Relaxed surfaces of ZrNb9 (P4/m)

Miller indices refer to the conventional cell with roughly a = 7.5 Å, c = 3.3 Å. A slab's termination, or an adsorbate's site, needn't be the most stable one. Unless it was free, the lattice is the bulk crystal's, which may come from another functional.

A (100) slab (18 Nb and 2 Zr atoms), relaxed in r2SCAN with the first 8 atoms held:
20
Lattice="3.3247 0 0 0 7.4579 0 0 0 29.106" pbc="T T F"
Nb 0 5.965 11.976
Nb 1.662 0.81 12.621
Nb 0 2.982 13.465
Nb 1.662 5.121 14.148
Zr 0 0 14.958
Nb 1.662 2.337 15.768
Nb 0 4.476 16.451
Nb 1.662 6.648 17.295
Zr 0 0.033 7.653
Nb 1.662 2.339 8.338
Nb 0 4.427 9.032
Nb 1.662 6.697 9.788
Nb 0 1.533 10.448
Nb 1.662 3.735 11.235
Nb 0 1.455 17.955
Nb 1.662 3.661 18.682
Nb 0 5.92 19.456
Nb 1.662 0.797 20.145
Nb 0 2.951 20.854
Nb 1.662 5.071 21.355

A (100) slab (36 Nb and 4 Zr atoms), relaxed in r2SCAN:
40
Lattice="3.3247 0 0 0 14.9159 0 0 0 29.9159" pbc="T T F"
Zr 0 0.001 7.696
Nb 1.662 2.291 8.411
Nb 1.662 9.751 8.56
Nb 0 4.399 9.011
Nb 0 11.889 9.115
Nb 1.662 6.554 9.692
Nb 1.662 14.143 9.851
Nb 0 8.929 10.437
Nb 0 1.495 10.501
Nb 1.662 3.742 11.214
Nb 1.662 11.157 11.288
Nb 0 5.929 11.882
Nb 0 13.42 12.055
Nb 1.662 8.151 12.557
Nb 1.662 0.798 12.682
Nb 0 2.99 13.468
Nb 0 10.4 13.486
Nb 1.662 5.108 14.101
Nb 1.662 12.619 14.209
Zr 0 7.427 14.898
Zr 0 0.031 15.018
Nb 1.662 9.755 15.707
Nb 1.662 2.35 15.815
Nb 0 4.468 16.448
Nb 0 11.973 16.43
Nb 1.662 6.66 17.233
Nb 1.662 14.223 17.359
Nb 0 8.954 17.861
Nb 0 1.529 18.033
Nb 1.662 11.217 18.628
Nb 1.662 3.716 18.701
Nb 0 5.963 19.415
Nb 0 13.445 19.479
Nb 1.662 8.23 20.065
Nb 1.662 0.904 20.224
Nb 0 10.485 20.801
Nb 0 3.059 20.905
Nb 1.662 12.622 21.356
Nb 1.662 5.167 21.505
Zr 0 7.457 22.219

A (210) slab (72 Nb and 8 Zr atoms), relaxed in r2SCAN:
80
Lattice="3.3247 0 0 0 33.3529 0 0 0 28.3412" pbc="T T F"
Nb 1.662 31.497 7.81
Nb 0 29.259 8.02
Nb 0 12.488 8.146
Nb 1.662 10.3 8.443
Nb 1.662 26.935 8.441
Nb 0 24.69 8.716
Nb 0 8.067 8.751
Zr 0 3.414 8.997
Nb 1.662 5.909 8.992
Nb 1.662 22.522 8.973
Zr 0 20.041 9.086
Nb 1.662 0.985 9.472
Nb 1.662 17.607 9.509
Nb 0 15.486 9.803
Nb 0 31.99 9.83
Nb 1.662 13.055 10.081
Nb 1.662 29.623 10.142
Nb 0 10.716 10.644
Nb 0 27.309 10.626
Nb 1.662 8.342 10.995
Nb 1.662 24.977 10.962
Nb 0 5.966 11.191
Nb 0 22.609 11.193
Nb 1.662 3.624 11.432
Nb 1.662 20.284 11.506
Nb 0 1.389 11.69
Nb 0 18.034 11.774
Nb 1.662 15.881 12.116
Nb 1.662 32.543 12.101
Zr 0 13.489 12.478
Zr 0 30.09 12.532
Nb 1.662 10.997 12.92
Nb 1.662 27.618 12.899
Nb 0 25.273 13.244
Nb 0 8.6 13.26
Nb 1.662 6.186 13.454
Nb 1.662 22.865 13.453
Nb 0 3.923 13.821
Nb 0 20.589 13.871
Nb 1.662 1.674 14.121
Nb 1.662 18.338 14.22
Nb 0 16.089 14.52
Nb 0 32.775 14.47
Nb 1.662 13.826 14.887
Nb 1.662 30.5 14.888
Nb 0 11.412 15.082
Nb 0 28.092 15.097
Nb 1.662 9.015 15.421
Nb 1.662 25.746 15.442
Zr 0 23.275 15.809
Zr 0 6.523 15.863
Nb 1.662 4.131 16.225
Nb 1.662 20.821 16.24
Nb 0 1.977 16.567
Nb 0 18.623 16.652
Nb 1.662 33.081 16.836
Nb 1.662 16.388 16.909
Nb 0 14.046 17.15
Nb 0 30.756 17.148
Nb 1.662 11.67 17.346
Nb 1.662 28.388 17.379
Nb 0 9.295 17.697
Nb 0 26.056 17.715
Nb 1.662 23.741 18.199
Nb 1.662 6.957 18.26
Nb 0 4.526 18.538
Nb 0 21.374 18.512
Nb 1.662 2.405 18.832
Nb 1.662 19.027 18.869
Nb 1.662 14.103 19.349
Zr 0 16.598 19.344
Zr 0 33.323 19.255
Nb 1.662 30.842 19.368
Nb 0 11.944 19.59
Nb 0 28.675 19.625
Nb 1.662 9.712 19.898
Nb 1.662 26.43 19.9
Nb 0 7.523 20.195
Nb 0 24.105 20.321
Nb 1.662 21.868 20.531

A (121) slab (45 Nb and 5 Zr atoms), relaxed in r2SCAN:
50
Lattice="8.1654 0 0 2.7074 9.618 0 0 0 24.5624" pbc="T T F"
Zr 2.696 3.809 7.525
Nb 2.737 0.847 7.706
Nb 5.451 1.883 7.708
Nb 8.041 2.784 7.726
Nb 5.613 4.739 7.68
Nb 8.125 5.762 7.705
Nb 2.569 6.871 7.675
Nb 5.417 7.717 7.73
Nb 8.128 8.679 7.705
Nb 10.823 9.548 7.679
Nb 1.352 1.91 9.886
Nb 4.092 2.807 9.918
Nb 9.446 4.765 9.922
Zr 4.049 5.73 9.87
Nb 6.84 6.722 9.889
Nb 4.017 8.695 9.893
Nb 6.785 0.945 9.961
Nb 6.79 3.815 9.961
Nb 9.495 7.678 9.951
Nb 6.767 9.603 9.955
Nb 2.665 1.052 12.221
Nb 2.712 3.824 12.233
Nb 8.247 8.665 12.228
Nb 5.411 1.898 12.329
Nb 8.144 2.861 12.281
Nb 5.457 4.67 12.342
Nb 8.127 5.74 12.278
Nb 2.583 6.674 12.334
Zr 5.415 7.67 12.281
Nb 2.702 9.6 12.284
Nb 6.842 0.957 14.64
Nb 1.333 1.907 14.601
Nb 4.03 2.915 14.645
Nb 9.503 4.777 14.601
Nb 4.063 5.737 14.607
Nb 9.5 7.662 14.611
Nb 6.77 3.812 14.677
Nb 6.813 6.644 14.669
Nb 3.99 8.618 14.674
Zr 6.78 9.609 14.693
Nb 8.247 2.938 16.837
Nb 5.413 7.622 16.833
Nb 2.51 0.983 16.883
Nb 2.671 3.839 16.855
Nb 5.386 4.875 16.857
Nb 8.172 5.792 16.883
Nb 2.701 6.66 16.857
Nb 8.261 8.468 16.888
Nb 2.704 9.578 16.857
Zr 5.427 1.913 17.037

A (310) slab (45 Nb and 5 Zr atoms), relaxed in r2SCAN:
50
Lattice="3.3247 0 0 0 23.584 0 0 0 24.6631" pbc="T T F"
Zr 0 2.31 7.521
Nb 1.662 4.893 7.68
Nb 0 7.127 7.695
Nb 1.662 18.827 7.73
Nb 1.662 9.444 7.76
Nb 0 11.857 7.768
Nb 1.662 14.232 7.789
Nb 0 16.538 7.803
Nb 0 21.125 7.793
Nb 1.662 23.364 7.752
Nb 0 4.686 9.841
Nb 1.662 2.294 9.905
Nb 1.662 7.087 9.922
Nb 0 9.456 9.95
Nb 1.662 11.829 9.888
Nb 0 14.182 10.033
Nb 0 23.56 9.95
Nb 1.662 16.459 10.057
Zr 0 18.869 10.099
Nb 1.662 21.297 10.075
Nb 1.662 4.688 12.103
Nb 0 2.343 12.233
Nb 1.662 0 12.332
Nb 0 7.04 12.251
Nb 1.662 9.31 12.265
Zr 0 11.792 12.332
Nb 1.662 14.275 12.398
Nb 0 16.544 12.412
Nb 0 21.241 12.43
Nb 1.662 18.896 12.56
Nb 1.662 2.287 14.588
Zr 0 4.715 14.564
Nb 1.662 7.125 14.607
Nb 0 9.402 14.63
Nb 0 0.024 14.713
Nb 0 14.128 14.713
Nb 1.662 16.497 14.741
Nb 1.662 11.755 14.775
Nb 0 18.898 14.823
Nb 1.662 21.291 14.758
Nb 1.662 0.22 16.911
Nb 0 2.459 16.87
Nb 1.662 4.757 16.933
Nb 0 7.046 16.86
Nb 1.662 9.352 16.874
Nb 0 11.727 16.895
Nb 1.662 14.14 16.903
Nb 0 16.457 16.968
Nb 1.662 18.691 16.983
Zr 0 21.274 17.142

A (110) slab (27 Nb and 3 Zr atoms), relaxed in r2SCAN with the first 14 atoms held:
30
Lattice="3.3247 0 0 0 10.5471 0 0 0 29.7677" pbc="T T F"
Zr 0 0 11.721
Nb 1.662 5.274 11.721
Nb 0 3.164 12.774
Nb 1.662 8.322 12.8
Nb 0 6.326 13.83
Nb 1.662 1.08 13.946
Nb 1.662 4.194 14.769
Nb 0 9.494 14.885
Nb 0 2.109 15.941
Nb 1.662 7.499 15.914
Nb 1.662 0 16.994
Zr 0 5.274 16.994
Nb 0 8.438 18.047
Nb 1.662 3.048 18.074
Nb 0 8.491 7.744
Nb 1.662 3.241 7.771
Nb 0 1.185 8.582
Nb 1.662 6.415 8.575
Nb 1.662 9.459 9.519
Nb 0 4.248 9.59
Nb 1.662 2.201 10.616
Nb 0 7.377 10.629
Nb 0 1.02 19.162
Nb 1.662 6.363 19.211
Nb 0 4.18 20.114
Nb 1.662 9.464 20.106
Nb 1.662 2.018 21.171
Nb 0 7.225 21.194
Nb 1.662 5.068 21.975
Zr 0 10.376 22.184

A (120) slab (36 Nb and 4 Zr atoms), relaxed in r2SCAN with the first 15 atoms held:
40
Lattice="3.3247 0 0 0 16.6764 0 0 0 28.2807" pbc="T T F"
Nb 0 -0.001 12.441
Nb 0 3.334 12.443
Nb 0 6.672 12.442
Nb 0 10.006 12.444
Zr 0 13.341 12.442
Nb 1.662 1.607 14.008
Nb 1.662 5.105 14.05
Nb 1.662 8.338 14.11
Nb 1.662 11.572 14.171
Nb 1.662 15.069 14.212
Nb 0 0.001 15.779
Zr 0 3.335 15.778
Nb 0 6.67 15.776
Nb 0 10.004 15.778
Nb 0 13.343 15.777
Nb 1.662 1.712 7.746
Nb 1.662 15.061 7.717
Nb 0 3.324 9.123
Zr 0 6.641 9.108
Nb 0 13.445 9.083
Nb 0 0.046 9.151
Nb 0 9.97 9.369
Nb 1.662 11.632 10.655
Nb 1.662 15.102 10.723
Nb 1.662 1.674 10.791
Nb 1.662 4.962 10.79
Nb 1.662 8.344 10.838
Nb 1.662 8.319 17.415
Nb 1.662 11.688 17.425
Nb 1.662 15.018 17.426
Nb 1.662 5.053 17.502
Nb 1.662 1.594 17.565
Nb 0 3.357 19.097
Nb 0 6.649 19.1
Zr 0 9.986 19.131
Nb 0 13.318 19.068
Nb 0 16.61 19.121
Nb 1.662 1.67 20.534
Nb 1.662 4.971 20.522
Nb 1.662 14.93 20.474

A (201) slab (90 Nb and 10 Zr atoms), relaxed in r2SCAN:
100
Lattice="9.9918 0 0 0 14.9159 0 0 0 27.408" pbc="T T F"
Zr 9.982 14.78 7.628
Nb 7.152 6.464 8.111
Nb 7.238 13.96 8.056
Nb 4.524 5.776 8.229
Nb 4.506 13.261 8.337
Nb 1.66 4.871 8.509
Nb 1.599 12.437 8.474
Nb 8.812 11.914 8.649
Nb 8.731 4.33 8.656
Nb 6.065 3.683 8.842
Nb 6.044 11.169 8.874
Nb 3.251 2.915 9.055
Nb 3.176 10.466 9.057
Nb 0.41 2.268 9.314
Nb 0.328 9.73 9.32
Nb 7.76 1.373 9.493
Nb 7.637 8.907 9.528
Nb 5.056 8.182 9.64
Nb 5.124 0.732 9.694
Zr 2.228 7.427 9.771
Zr 2.242 14.907 9.806
Nb 9.36 6.631 10.159
Nb 9.407 14.11 10.322
Nb 6.625 5.904 10.589
Nb 6.673 13.378 10.604
Nb 3.877 5.124 10.723
Nb 3.889 12.598 10.792
Nb 1.075 4.445 11.02
Nb 1.06 11.92 11.053
Nb 8.287 3.665 11.273
Nb 8.298 11.125 11.27
Nb 5.531 2.902 11.472
Nb 5.497 10.38 11.466
Nb 2.656 9.725 11.642
Nb 2.708 2.259 11.725
Nb 9.942 8.883 11.884
Nb 9.979 1.435 11.989
Nb 7.273 0.73 12.214
Nb 7.229 8.189 12.15
Zr 4.338 7.45 12.431
Zr 4.4 14.904 12.532
Nb 1.522 6.678 12.689
Nb 1.578 14.136 12.796
Nb 8.844 5.958 12.981
Nb 8.876 13.408 13.062
Nb 6.101 5.122 13.17
Nb 6.15 12.578 13.24
Nb 3.306 4.5 13.432
Nb 3.332 11.958 13.445
Nb 0.536 3.729 13.704
Nb 0.536 11.187 13.704
Nb 7.757 2.958 13.975
Nb 7.731 10.416 13.963
Nb 4.962 2.336 14.238
Nb 4.912 9.796 14.168
Nb 2.187 8.965 14.346
Nb 2.219 1.5 14.427
Nb 9.485 8.238 14.611
Nb 9.541 0.78 14.719
Zr 6.663 7.47 14.876
Zr 6.725 0.008 14.977
Nb 3.789 6.728 15.194
Nb 3.834 14.185 15.258
Nb 1.083 6.023 15.419
Nb 1.121 13.491 15.524
Nb 8.354 5.199 15.683
Nb 8.407 12.649 15.766
Nb 5.532 4.556 15.936
Nb 5.566 11.994 15.942
Nb 2.776 3.793 16.135
Nb 2.765 11.249 16.138
Nb 9.988 3.013 16.388
Nb 0.011 10.454 16.355
Nb 7.174 9.776 16.615
Nb 7.186 2.334 16.685
Nb 4.438 1.554 16.819
Nb 4.389 8.996 16.804
Nb 1.656 8.264 17.086
Nb 1.703 0.827 17.249
Zr 8.835 0.031 17.637
Zr 8.821 7.467 17.602
Nb 5.939 6.726 17.714
Nb 6.007 14.191 17.768
Nb 3.302 6.085 17.915
Nb 3.426 13.467 17.88
Nb 0.661 5.19 18.094
Nb 0.743 12.644 18.088
Nb 7.812 4.543 18.353
Nb 7.887 11.908 18.351
Nb 5.019 11.204 18.534
Nb 4.998 3.775 18.566
Nb 2.332 3.128 18.752
Nb 2.251 10.46 18.759
Nb 9.402 2.587 18.899
Nb 9.464 9.937 18.934
Nb 6.557 9.112 19.071
Nb 6.538 1.681 19.179
Nb 3.91 0.994 19.296
Nb 3.825 8.414 19.352
Zr 1.081 7.594 19.78

A (111) slab (72 Nb and 8 Zr atoms), relaxed in r2SCAN:
80
Lattice="8.1654 0 0 -2.7074 16.1049 0 0 0 26.2498" pbc="T T F"
Nb -0.047 13.836 7.934
Nb 1.407 0.156 8.072
Nb 0.046 8.168 8.155
Nb 0.194 2.606 8.323
Nb -1.208 10.857 8.334
Nb 5.541 13.354 8.478
Nb 6.959 5.188 8.578
Zr 5.542 2.313 8.749
Nb 5.679 7.742 8.698
Nb 4.273 15.814 8.733
Zr 4.141 10.317 8.764
Nb 4.268 4.929 9.183
Nb 2.829 13.023 9.207
Nb 2.924 7.347 9.487
Nb 1.462 15.431 9.505
Nb 1.313 9.758 9.705
Nb 2.715 1.752 9.76
Nb 1.497 4.281 10.036
Nb 0.057 12.428 10.134
Nb 0.082 6.836 10.405
Nb -1.311 14.947 10.46
Nb -1.325 9.413 10.591
Nb 0.036 1.346 10.674
Nb 5.494 11.98 10.848
Nb 6.91 3.883 10.873
Nb 5.511 6.395 11.139
Nb 4.119 14.474 11.19
Nb 4.146 8.891 11.395
Nb 5.499 0.843 11.462
Zr 4.119 3.386 11.646
Zr 2.744 11.447 11.645
Nb 2.78 5.989 11.907
Nb 1.422 14.094 12.017
Nb 1.437 8.472 12.251
Nb 2.783 0.453 12.356
Nb 1.333 2.9 12.583
Nb -0.051 10.962 12.593
Nb 0.076 5.455 12.874
Nb -1.297 13.548 12.95
Nb -1.321 8.022 13.125
Nb -2.697 16.099 13.124
Nb 5.445 10.573 13.299
Nb 6.779 2.561 13.376
Nb 5.521 5.116 13.667
Nb 4.198 13.159 13.657
Nb 4.072 7.563 13.894
Nb 2.71 15.649 13.999
Nb 2.725 10.026 14.232
Nb 4.075 2.027 14.343
Zr 2.735 4.63 14.604
Zr 1.403 12.674 14.605
Nb 1.356 7.173 14.788
Nb 0.001 15.23 14.855
Nb 1.344 1.621 15.111
Nb 0.029 9.647 15.06
Nb -0.055 4.133 15.377
Nb -1.347 12.141 15.402
Nb 6.819 6.67 15.576
Nb 5.473 14.708 15.659
Nb 6.773 1.18 15.845
Nb 5.458 9.174 15.79
Nb 4.09 11.693 16.116
Nb 5.358 3.735 16.214
Nb 4.139 6.264 16.49
Nb 2.834 14.363 16.545
Nb 2.686 8.69 16.745
Nb 3.931 0.669 16.763
Nb 1.318 11.098 17.043
Nb 2.587 3.087 17.067
Zr 1.313 5.703 17.501
Nb -0.125 8.307 17.517
Zr 0.006 13.804 17.486
Nb 1.175 0.274 17.552
Nb -0.104 2.828 17.672
Nb -1.394 10.767 17.771
Nb 6.66 5.41 17.927
Nb 5.356 13.264 17.916
Nb 4.102 15.953 18.095
Nb 5.448 7.86 18.178
Nb 4.194 10.285 18.316

A (312) slab (72 Nb and 8 Zr atoms), relaxed in r2SCAN:
80
Lattice="11.0587 0 0 1.9991 12.3069 0 0 0 24.6434" pbc="T T F"
Zr 11.232 9.242 7.55
Nb 8.181 4.355 7.741
Nb 9.409 6.436 7.667
Nb 1.059 1.791 7.81
Nb 2.464 4.438 7.817
Nb 4.161 6.76 7.804
Nb 5.542 9.182 7.804
Nb 7.143 11.525 7.792
Nb 12.705 11.768 7.791
Nb 6.85 1.726 7.911
Zr 4.038 2.077 8.717
Nb 1.63 7.005 8.908
Nb 3.001 9.498 8.914
Nb 8.488 9.556 8.906
Nb 4.499 11.852 8.882
Nb 9.598 2.112 8.998
Nb 5.567 4.641 9.003
Nb 11.073 4.571 8.971
Nb 7.017 7.02 8.969
Nb 10.114 11.935 8.965
Zr 10.085 7.5 10.131
Nb 5.625 0.036 10.254
Nb 0.044 0.086 10.32
Nb 7.079 2.547 10.332
Nb 1.498 2.564 10.262
Nb 3.085 5.002 10.295
Nb 8.576 4.98 10.291
Nb 4.565 7.47 10.332
Nb 6.026 9.912 10.31
Nb 11.633 10.012 10.253
Nb 2.019 7.861 11.642
Nb 9.073 10.295 11.643
Zr 3.032 0.448 11.66
Nb 8.572 0.459 11.721
Nb 4.574 2.96 11.703
Nb 10.078 2.96 11.702
Nb 6.094 5.406 11.684
Nb 11.671 5.4 11.689
Nb 7.521 7.904 11.697
Nb 3.48 10.238 11.665
Nb 2.012 3.245 12.941
Nb 7.516 3.245 12.941
Nb 3.518 5.746 12.923
Nb 6.569 10.609 12.946
Nb 0.419 0.806 12.955
Nb 5.996 0.8 12.959
Zr 9.058 5.757 12.983
Nb 5.016 8.217 13.001
Nb 10.61 8.274 12.979
Nb 12.07 10.652 13.001
Nb 9.005 1.203 14.348
Nb 5.011 3.658 14.312
Nb 12.046 6.119 14.324
Nb 8.063 8.601 14.334
Nb 9.525 11.043 14.312
Nb 3.514 1.225 14.352
Nb 10.592 3.642 14.381
Nb 6.465 6.17 14.389
Nb 2.457 8.501 14.39
Zr 4.004 11.013 14.512
Nb 6.523 1.564 15.641
Nb 2.492 4.093 15.645
Nb 1.017 1.635 15.672
Nb 3.975 6.577 15.678
Nb 5.601 8.957 15.738
Nb 11.088 9.014 15.729
Nb 7.072 11.492 15.674
Nb 12.459 11.507 15.735
Nb 9.59 6.661 15.762
Zr 8.053 4.129 15.926
Nb 5.24 4.48 16.733
Nb 9.626 1.767 16.826
Nb 11.031 4.414 16.834
Nb 8.547 9.331 16.84
Nb 9.928 11.752 16.84
Nb 3.909 1.85 16.902
Nb 1.385 6.745 16.852
Nb 6.946 6.987 16.851
Nb 4.68 12.076 16.976
Zr 2.857 9.271 17.093

A (130) slab (45 Nb and 5 Zr atoms), relaxed in r2SCAN with the first 19 atoms held:
50
Lattice="3.3247 0 0 0 23.584 0 0 0 26.7006" pbc="T T F"
Nb 0 3.774 11.183
Nb 1.662 12.189 11.561
Nb 0 0.473 11.652
Nb 0 20.752 12.125
Nb 1.662 9.036 12.217
Nb 0 17.451 12.595
Nb 1.662 5.568 12.67
Nb 1.662 2.358 13.068
Zr 0 14.15 13.068
Nb 0 10.849 13.541
Nb 1.662 22.733 13.465
Nb 1.662 19.265 13.919
Nb 0 7.548 14.01
Nb 0 4.244 14.484
Nb 1.662 16.111 14.575
Nb 0 0.943 14.953
Nb 1.662 12.643 15.029
Nb 1.662 9.434 15.426
Zr 0 21.226 15.426
Nb 1.662 18.467 7.684
Nb 1.662 15.124 8.099
Nb 0 3.169 8.172
Zr 0 23.497 8.331
Nb 1.662 11.772 8.53
Nb 0 20.253 8.844
Nb 1.662 8.724 8.96
Nb 1.662 4.998 9.241
Nb 0 17.018 9.28
Nb 0 13.667 9.714
Nb 1.662 1.877 9.841
Nb 0 10.382 10.274
Nb 1.662 22.124 10.253
Zr 0 7.044 10.656
Nb 1.662 18.845 10.722
Nb 1.662 15.579 11.053
Nb 1.662 6.189 15.87
Nb 0 17.942 15.905
Nb 1.662 2.863 16.315
Nb 0 14.627 16.414
Nb 0 11.276 16.836
Nb 1.662 23.182 16.898
Nb 0 8.057 17.302
Nb 1.662 19.737 17.367
Zr 0 4.803 17.797
Nb 1.662 16.518 17.819
Nb 0 1.519 17.975
Nb 1.662 13.229 18.017
Nb 1.662 9.875 18.456
Nb 0 21.697 18.48
Nb 0 18.333 18.953

A (001) slab (36 Nb and 4 Zr atoms), relaxed in r2SCAN with the first 20 atoms held:
40
Lattice="7.4579 0 0 0 7.4579 0 0 0 26.6365" pbc="T T F"
Nb 2.337 0.81 10.825
Nb 6.648 2.337 10.825
Nb 3.729 3.729 10.825
Nb 0.81 5.121 10.825
Nb 5.121 6.648 10.825
Zr 0 0 12.487
Nb 4.476 1.493 12.487
Nb 1.493 2.982 12.487
Nb 5.965 4.476 12.487
Nb 2.982 5.965 12.487
Nb 2.337 0.81 14.149
Nb 6.648 2.337 14.149
Nb 3.729 3.729 14.149
Nb 0.81 5.121 14.149
Nb 5.121 6.648 14.149
Zr 0 0 15.812
Nb 4.476 1.493 15.812
Nb 1.493 2.982 15.812
Nb 5.965 4.476 15.812
Nb 2.982 5.965 15.812
Nb 2.401 0.803 7.708
Nb 6.655 2.401 7.708
Nb 3.729 3.729 7.727
Nb 0.803 5.057 7.708
Nb 5.057 6.655 7.708
Zr 0 0 9.107
Nb 4.499 1.491 9.173
Nb 1.491 2.959 9.173
Nb 5.967 4.499 9.173
Nb 2.959 5.967 9.173
Nb 2.267 0.765 17.491
Nb 6.693 2.267 17.491
Nb 3.729 3.729 17.453
Nb 0.765 5.191 17.491
Nb 5.191 6.693 17.491
Nb 4.416 1.48 18.886
Nb 1.48 3.042 18.886
Nb 5.978 4.416 18.886
Nb 3.042 5.978 18.886
Zr 0 0 19.171

A (101) slab (36 Nb and 4 Zr atoms), relaxed in r2SCAN:
40
Lattice="7.4579 0 0 0 8.1654 0 0 0 26.5382" pbc="T T F"
Nb 1.525 4.012 7.82
Nb 5.073 7.894 7.848
Nb 4.422 2.492 8.259
Nb 0.739 6.516 8.291
Zr 7.423 1.252 8.558
Nb 3.699 5.32 8.771
Nb 6.669 4.042 9.263
Nb 2.961 8.02 9.375
Nb 2.298 2.695 9.929
Nb 5.963 6.741 9.956
Nb 5.183 1.283 10.492
Nb 1.484 5.363 10.586
Nb 4.506 4.017 11.113
Nb 0.818 8.044 11.136
Zr 0.016 2.652 11.732
Nb 3.726 6.739 11.785
Nb 6.66 5.478 12.334
Nb 2.958 1.319 12.389
Nb 5.97 0.006 12.944
Nb 2.312 4.088 13.016
Nb 5.146 2.681 13.522
Nb 1.488 6.762 13.595
Nb 4.5 5.45 14.149
Nb 0.798 1.29 14.204
Nb 3.732 0.03 14.753
Zr 7.442 4.117 14.807
Nb 2.952 2.751 15.425
Nb 6.64 6.89 15.402
Nb 5.974 1.406 15.952
Nb 2.274 5.486 16.046
Nb 1.495 0.027 16.583
Nb 5.16 4.074 16.609
Nb 4.497 6.914 17.163
Nb 0.789 2.727 17.275
Nb 3.759 1.448 17.767
Zr 0.035 5.516 17.98
Nb 6.719 0.252 18.247
Nb 3.036 4.276 18.279
Nb 5.933 2.757 18.718
Nb 2.385 7.04 18.69

A (501) slab (72 Nb and 8 Zr atoms), relaxed in r2SCAN:
80
Lattice="7.4579 0 0 0 18.2199 0 0 0 24.7081" pbc="T T F"
Zr 0.066 12.201 7.547
Nb 6.554 17.942 7.73
Nb 3.953 3.192 7.797
Nb 5.995 4.845 7.804
Nb 3.026 8.633 7.788
Nb 5.116 10.377 7.833
Nb 4.649 15.932 7.824
Nb 1.728 1.346 7.905
Nb 0.975 6.814 7.885
Nb 2.566 13.913 7.859
Zr 0.058 15.208 8.702
Nb 6.779 2.416 8.934
Nb 5.93 7.926 8.941
Nb 4.539 0.622 9.042
Nb 1.591 4.263 8.957
Nb 3.734 6.103 8.958
Nb 0.665 9.716 8.963
Nb 2.864 11.529 9.008
Nb 5.161 13.345 8.954
Nb 2.454 17.006 9.016
Nb 6.718 5.505 10.158
Nb 2.431 1.873 10.335
Nb 4.579 3.673 10.346
Nb 1.513 7.342 10.32
Nb 3.687 9.158 10.317
Nb 5.919 10.954 10.259
Nb 0.748 12.763 10.287
Nb 3.034 14.587 10.346
Zr 0.163 18.204 10.329
Nb 5.308 16.375 10.369
Nb 6.62 8.548 11.588
Zr 0.082 3.062 11.737
Nb 2.345 4.882 11.667
Nb 4.473 6.689 11.685
Nb 1.401 10.355 11.699
Nb 3.697 12.165 11.727
Nb 6.025 13.951 11.658
Nb 3.097 17.586 11.748
Nb 5.281 1.178 11.82
Nb 0.838 15.708 11.77
Nb 2.177 7.883 12.888
Nb 6.62 11.573 12.938
Nb 2.985 2.372 13.023
Nb 5.113 4.18 13.041
Zr 7.376 6 12.971
Nb 4.361 9.696 12.96
Nb 3.761 15.116 12.981
Nb 6.057 16.927 13.009
Nb 0.838 0.514 13.12
Nb 1.433 13.33 13.05
Nb 2.15 10.906 14.339
Nb 5.945 1.719 14.388
Nb 2.879 5.389 14.363
Nb 5.027 7.189 14.373
Zr 7.295 9.077 14.379
Nb 4.424 12.694 14.362
Nb 6.71 14.518 14.421
Nb 1.539 16.327 14.449
Nb 3.771 18.123 14.391
Nb 0.74 3.556 14.55
Nb 2.919 8.439 15.666
Nb 5.004 10.276 15.693
Nb 4.593 15.753 15.7
Nb 6.793 17.566 15.745
Nb 1.528 1.136 15.767
Nb 3.724 2.959 15.75
Nb 5.867 4.798 15.751
Nb 0.679 6.645 15.774
Nb 2.297 13.936 15.754
Zr 7.4 12.073 16.006
Nb 6.483 2.247 16.823
Nb 5.73 7.716 16.803
Nb 4.892 13.369 16.849
Nb 4.432 0.429 16.92
Nb 1.463 4.217 16.904
Nb 3.505 5.87 16.911
Nb 2.809 11.35 16.884
Nb 2.342 16.904 16.875
Nb 0.904 9.339 16.978
Zr 7.392 15.08 17.161
